Relaxed structures from a DFT study of HexSH adsorbed on Si(100)-(2×1), with one Cl on each dimer atom

They can include metastable forms and reference structures, such as a clean host or a free molecule. Learned potentials proposed many of the starting structures, and made any amorphous part.

A slab (C6Cl8H30SSi56), relaxed in r2SCAN+rVV10 with the first 32 atoms held:
101
Lattice="10.8715 0 0 0 10.8715 0 0 0 35" pbc="T T F"
H 0.805 0.805 5.004
H 6.24 0.804 5
H 1.913 1.913 5.004
H 7.35 1.914 5
H 3.523 3.523 5.004
H 8.958 3.522 5
H 4.63 4.63 5.004
H 10.068 4.632 5
H 0.804 6.24 5
H 6.241 6.241 5.004
H 7.348 7.348 5.004
H 1.914 7.35 5
H 3.522 8.958 5
H 8.959 8.959 5.004
H 4.632 10.068 5
H 10.066 10.066 5.004
Si 0 0 5.927
Si 5.436 0 5.927
Si 2.718 2.718 5.927
Si 8.154 2.718 5.927
Si 0 5.436 5.927
Si 5.436 5.436 5.927
Si 2.718 8.154 5.927
Si 8.154 8.154 5.927
Si 4.077 1.359 7.286
Si 9.513 1.359 7.286
Si 1.359 4.077 7.286
Si 6.795 4.077 7.286
Si 4.077 6.795 7.286
Si 9.513 6.795 7.286
Si 1.359 9.513 7.286
Si 6.795 9.513 7.286
Si 8.132 0.023 8.643
Si 5.457 2.697 8.642
Si 10.85 2.74 8.643
Si 8.176 5.413 8.642
Si 2.697 5.457 8.644
Si 0.022 8.132 8.641
Si 5.415 8.176 8.643
Si 2.739 10.851 8.642
Si 1.359 1.36 9.922
Si 4.077 4.074 9.924
Si 6.795 6.793 9.922
Si 9.515 9.513 9.92
Si 6.794 1.362 10.078
Si 9.512 4.077 10.079
Si 1.357 6.794 10.076
Si 4.077 9.514 10.076
Si 0 0.002 11.243
Si 2.718 2.715 11.249
Si 5.437 5.433 11.244
Si 8.158 8.152 11.239
Si 5.433 0.005 11.473
Si 8.153 2.719 11.478
Si 10.87 5.435 11.476
Si 2.715 8.156 11.47
Si 9.579 1.293 12.727
Si 4.01 1.423 12.735
Si 1.422 4.009 12.726
Si 6.729 4.144 12.733
Si 4.137 6.728 12.716
Si 9.447 6.861 12.727
Si 6.864 9.45 12.711
Si 1.294 9.582 12.722
Si 0.503 2.212 13.944
Si 4.929 3.225 13.944
Si 3.217 4.936 13.937
Si 7.645 5.95 13.941
Si 5.933 7.658 13.915
Si 10.375 8.656 13.938
Si 8.659 10.362 13.933
Si 2.213 0.499 13.95
Cl 5.412 8.185 15.837
Cl 5.42 2.737 15.885
Cl 10.868 2.711 15.876
Cl 2.703 5.438 15.868
Cl 8.126 5.488 15.892
Cl 0.029 8.167 15.864
Cl 8.146 10.85 15.869
Cl 2.691 10.859 15.884
H 4.398 6.495 18.096
H 9.082 7.962 18.14
H 6.744 7.18 18.285
H 9.718 10.39 18.405
H 4.93 8.934 18.493
H 7.279 9.631 18.533
S 2.411 7.51 18.797
C 4.148 7.012 19.026
H 0.12 9.322 18.98
C 8.992 8.47 19.107
C 6.564 7.727 19.218
C 9.963 9.641 19.162
C 5.104 8.17 19.258
C 7.541 8.893 19.301
H 4.208 6.275 19.829
H 9.261 7.727 19.866
H 6.762 7.018 20.03
H 2.24 8.058 20.012
H 9.931 10.134 20.137
H 4.881 8.646 20.219
H 7.429 9.403 20.265

A slab (C6Cl8H30SSi56), relaxed in r2SCAN+rVV10 with the first 32 atoms held:
101
Lattice="10.8715 0 0 0 10.8715 0 0 0 35" pbc="T T F"
H 0.805 0.805 5.004
H 6.24 0.804 5
H 1.913 1.913 5.004
H 7.35 1.914 5
H 3.523 3.523 5.004
H 8.958 3.522 5
H 4.63 4.63 5.004
H 10.068 4.632 5
H 0.804 6.24 5
H 6.241 6.241 5.004
H 7.348 7.348 5.004
H 1.914 7.35 5
H 3.522 8.958 5
H 8.959 8.959 5.004
H 4.632 10.068 5
H 10.066 10.066 5.004
Si 0 0 5.927
Si 5.436 0 5.927
Si 2.718 2.718 5.927
Si 8.154 2.718 5.927
Si 0 5.436 5.927
Si 5.436 5.436 5.927
Si 2.718 8.154 5.927
Si 8.154 8.154 5.927
Si 4.077 1.359 7.286
Si 9.513 1.359 7.286
Si 1.359 4.077 7.286
Si 6.795 4.077 7.286
Si 4.077 6.795 7.286
Si 9.513 6.795 7.286
Si 1.359 9.513 7.286
Si 6.795 9.513 7.286
Si 8.131 0.023 8.642
Si 5.457 2.697 8.644
Si 10.849 2.74 8.642
Si 8.175 5.415 8.643
Si 2.697 5.457 8.642
Si 0.022 8.133 8.643
Si 5.414 8.176 8.642
Si 2.74 10.85 8.643
Si 1.359 1.361 9.921
Si 4.077 4.078 9.924
Si 6.793 6.795 9.922
Si 9.512 9.515 9.921
Si 6.794 1.36 10.078
Si 9.512 4.076 10.076
Si 1.36 6.795 10.076
Si 4.078 9.513 10.076
Si 0 0.004 11.242
Si 2.717 2.718 11.245
Si 5.435 5.438 11.246
Si 8.152 8.156 11.241
Si 5.435 0.001 11.474
Si 8.153 2.719 11.475
Si 0 5.435 11.471
Si 2.72 8.154 11.472
Si 9.576 1.293 12.726
Si 4.011 1.426 12.725
Si 1.423 4.012 12.726
Si 6.729 4.144 12.726
Si 4.142 6.731 12.729
Si 9.447 6.861 12.716
Si 6.859 9.447 12.725
Si 1.295 9.581 12.718
Si 2.215 0.502 13.938
Si 0.504 2.212 13.936
Si 4.931 3.223 13.94
Si 3.219 4.933 13.941
Si 7.654 5.943 13.934
Si 5.941 7.651 13.94
Si 10.37 8.657 13.923
Si 8.657 10.365 13.938
Cl 2.707 0.004 15.874
Cl 0.016 2.704 15.882
Cl 5.423 2.732 15.875
Cl 2.718 5.426 15.876
Cl 8.154 5.452 15.87
Cl 5.457 8.143 15.88
Cl 0.009 8.153 15.853
Cl 8.172 10.855 15.877
H 8.367 2.669 17.327
H 10.119 4.531 18.201
H 10.05 7.012 18.294
H 7.871 8.122 18.309
H 9.903 9.633 18.302
S 7.714 2.69 18.5
H 7.947 5.6 18.739
H 8.529 10.397 19.1
C 9.74 4.519 19.23
C 9.479 7.037 19.23
C 8.517 8.219 19.19
C 9.232 9.564 19.162
H 9.899 2.366 19.448
C 8.79 5.692 19.43
C 9.146 3.151 19.532
H 10.618 4.648 19.877
H 10.215 7.192 20.028
H 7.852 8.174 20.061
H 9.836 9.701 20.063
H 8.36 5.648 20.438
H 8.757 3.119 20.553

A slab (C6Cl8H30SSi56), relaxed in r2SCAN+rVV10 with the first 32 atoms held:
101
Lattice="10.8715 0 0 0 10.8715 0 0 0 35" pbc="T T F"
H 0.805 0.805 5.004
H 6.24 0.804 5
H 1.913 1.913 5.004
H 7.35 1.914 5
H 3.523 3.523 5.004
H 8.958 3.522 5
H 4.63 4.63 5.004
H 10.068 4.632 5
H 0.804 6.24 5
H 6.241 6.241 5.004
H 7.348 7.348 5.004
H 1.914 7.35 5
H 3.522 8.958 5
H 8.959 8.959 5.004
H 4.632 10.068 5
H 10.066 10.066 5.004
Si 0 0 5.927
Si 5.436 0 5.927
Si 2.718 2.718 5.927
Si 8.154 2.718 5.927
Si 0 5.436 5.927
Si 5.436 5.436 5.927
Si 2.718 8.154 5.927
Si 8.154 8.154 5.927
Si 4.077 1.359 7.286
Si 9.513 1.359 7.286
Si 1.359 4.077 7.286
Si 6.795 4.077 7.286
Si 4.077 6.795 7.286
Si 9.513 6.795 7.286
Si 1.359 9.513 7.286
Si 6.795 9.513 7.286
Si 8.132 0.022 8.644
Si 5.457 2.697 8.643
Si 10.85 2.74 8.643
Si 8.175 5.414 8.642
Si 2.696 5.458 8.644
Si 0.022 8.132 8.643
Si 5.414 8.176 8.643
Si 2.74 10.85 8.642
Si 1.36 1.359 9.921
Si 4.077 4.077 9.924
Si 6.795 6.794 9.922
Si 9.514 9.512 9.923
Si 6.794 1.361 10.077
Si 9.512 4.079 10.077
Si 1.358 6.795 10.079
Si 4.075 9.513 10.077
Si 0.003 0 11.244
Si 2.717 2.717 11.245
Si 5.436 5.437 11.246
Si 8.155 8.152 11.243
Si 5.434 0.002 11.471
Si 8.153 2.72 11.474
Si 10.87 5.436 11.476
Si 2.717 8.155 11.476
Si 9.581 1.296 12.721
Si 4.01 1.424 12.726
Si 1.424 4.01 12.725
Si 6.727 4.142 12.728
Si 4.142 6.731 12.725
Si 9.447 6.86 12.73
Si 6.86 9.448 12.716
Si 1.293 9.579 12.73
Si 2.215 0.503 13.944
Si 0.503 2.215 13.941
Si 4.928 3.222 13.939
Si 3.218 4.934 13.937
Si 7.644 5.943 13.938
Si 5.938 7.658 13.935
Si 10.364 8.661 13.942
Si 8.654 10.373 13.927
Cl 2.717 0.007 15.878
Cl 8.144 0.011 15.855
Cl 0.001 2.714 15.874
Cl 5.417 2.729 15.878
Cl 2.725 5.436 15.869
Cl 8.124 5.45 15.885
Cl 5.459 8.158 15.873
Cl 10.846 8.171 15.882
H 5.608 5.386 17.587
H 5.162 0.103 18.157
H 7.223 1.565 18.221
H 7.309 7.293 18.442
H 7.304 9.798 18.36
S 4.852 5.522 18.689
H 5.142 8.455 18.71
H 5.829 2.397 18.919
C 6.502 1.545 19.043
C 5.745 0.223 19.078
C 6.664 9.89 19.246
C 6.853 7.374 19.436
C 5.922 8.578 19.468
C 6.198 6.049 19.801
H 5.018 0.24 19.897
H 6.936 5.247 19.853
H 7.061 1.694 19.97
H 7.68 7.538 20.139
H 7.344 10.068 20.089
H 5.402 8.613 20.433
H 5.722 6.116 20.782

A slab (C6Cl8H30SSi56), relaxed in r2SCAN+rVV10 with the first 32 atoms held:
101
Lattice="10.8715 0 0 0 10.8715 0 0 0 35" pbc="T T F"
H 0.805 0.805 5.004
H 6.24 0.804 5
H 1.913 1.913 5.004
H 7.35 1.914 5
H 3.523 3.523 5.004
H 8.958 3.522 5
H 4.63 4.63 5.004
H 10.068 4.632 5
H 0.804 6.24 5
H 6.241 6.241 5.004
H 7.348 7.348 5.004
H 1.914 7.35 5
H 3.522 8.958 5
H 8.959 8.959 5.004
H 4.632 10.068 5
H 10.066 10.066 5.004
Si 0 0 5.927
Si 5.436 0 5.927
Si 2.718 2.718 5.927
Si 8.154 2.718 5.927
Si 0 5.436 5.927
Si 5.436 5.436 5.927
Si 2.718 8.154 5.927
Si 8.154 8.154 5.927
Si 4.077 1.359 7.286
Si 9.513 1.359 7.286
Si 1.359 4.077 7.286
Si 6.795 4.077 7.286
Si 4.077 6.795 7.286
Si 9.513 6.795 7.286
Si 1.359 9.513 7.286
Si 6.795 9.513 7.286
Si 8.133 0.022 8.642
Si 5.458 2.696 8.643
Si 10.85 2.739 8.642
Si 8.176 5.414 8.643
Si 2.696 5.458 8.642
Si 0.022 8.132 8.644
Si 5.414 8.176 8.641
Si 2.74 10.85 8.643
Si 1.358 1.359 9.922
Si 4.077 4.077 9.922
Si 6.794 6.796 9.92
Si 9.512 9.513 9.923
Si 6.796 1.359 10.077
Si 9.514 4.076 10.076
Si 1.359 6.794 10.077
Si 4.077 9.512 10.076
Si 10.87 0 11.246
Si 2.717 2.718 11.243
Si 5.436 5.438 11.243
Si 8.152 8.154 11.243
Si 8.157 2.717 11.473
Si 0 5.435 11.474
Si 2.719 8.153 11.473
Si 5.438 10.87 11.472
Si 9.579 1.293 12.73
Si 4.014 1.424 12.719
Si 1.425 4.011 12.726
Si 6.734 4.145 12.719
Si 4.142 6.729 12.726
Si 9.447 6.861 12.721
Si 6.861 9.447 12.728
Si 1.293 9.576 12.723
Si 2.218 0.502 13.928
Si 0.508 2.213 13.942
Si 4.937 3.223 13.927
Si 3.225 4.928 13.936
Si 7.654 5.938 13.939
Si 5.941 7.646 13.938
Si 10.369 8.654 13.938
Si 8.659 10.366 13.941
Cl 0.025 2.702 15.882
Cl 5.439 2.736 15.862
Cl 2.738 5.393 15.881
Cl 8.155 5.441 15.871
Cl 5.439 8.136 15.879
Cl 10.858 8.126 15.865
Cl 2.725 10.869 15.862
Cl 8.158 10.858 15.878
H 2.7 8.012 17.567
H 4.532 1.256 18.072
H 2.407 2.566 18.1
H 4.481 9.697 18.266
H 1.492 8.93 18.451
C 2.238 8.142 18.55
H 2.352 0.105 18.662
H 3.741 3.56 18.682
C 3.143 2.673 18.901
S 1.381 6.563 18.854
C 4.003 1.423 19.017
C 3.202 0.17 19.35
C 4.045 9.774 19.271
C 3.293 8.482 19.591
H 3.996 7.648 19.66
H 4.779 1.568 19.777
H 2.596 2.866 19.828
H 0.821 6.915 20.024
H 4.892 9.869 19.958
H 2.771 0.263 20.354
H 2.816 8.569 20.574
